Relaxed crystal structures

CsGaH4 (P42/nmc), relaxed in r2SCAN:
{"group": "P4_2/nmc", "origin": 2, "cell": {"a": 5.567, "c": 7.791}, "sites": [["Cs", "2a", 0.75, 0.25, 0.75], ["Ga", "2b", 0.75, 0.25, 0.25], ["H", "8g", 0.25, 0.5173, 0.6323]]}

CsAlH4 (F-43m), relaxed in r2SCAN:
{"group": "F-43m", "cell": {"a": 7.998}, "sites": [["Cs", "4a", 0, 0, 0], ["Al", "4b", 0.5, 0.5, 0.5], ["H", "16e", 0.6173, 0.6173, 0.6173]]}

CsGaH4 (P213), relaxed in r2SCAN:
{"group": "P2_13", "cell": {"a": 7.783}, "sites": [["Cs", "4a", 0.1107, 0.1107, 0.1107], ["Ga", "4a", 0.8374, 0.8374, 0.8374], ["H", "4a", 0.719, 0.719, 0.719], ["H", "12b", 1.0129, 0.872, 0.7401]]}

CsGaH4 (R3m), relaxed in r2SCAN:
{"group": "R3m", "cell": {"a": 6.094, "c": 11.247}, "sites": [["Cs", "3a", 0, 0, 0.452], ["Ga", "3a", 0, 0, 0.0343], ["H", "3a", 0, 0, 0.1758], ["H", "9b", 0.8572, 0.1428, 0.9913]]}

CsGaH4 (Imm2), relaxed in r2SCAN:
{"group": "Imm2", "cell": {"a": 7.684, "b": 6.246, "c": 5.176}, "sites": [["Cs", "2b", 0, 0.5, 0.641], ["Ga", "2a", 0, 0, -0.0057], ["H", "4d", 0, 0.2099, 0.1645], ["H", "4c", 0.166, 0, 0.8113]]}

CsInH4 (R3m), relaxed in r2SCAN:
{"group": "R3m", "cell": {"a": 6.442, "c": 11.369}, "sites": [["Cs", "3a", 0, 0, 0.418], ["In", "3a", 0, 0, -0.003], ["H", "3a", 0, 0, 0.153], ["H", "9b", 0.8489, 0.1511, 0.9513]]}
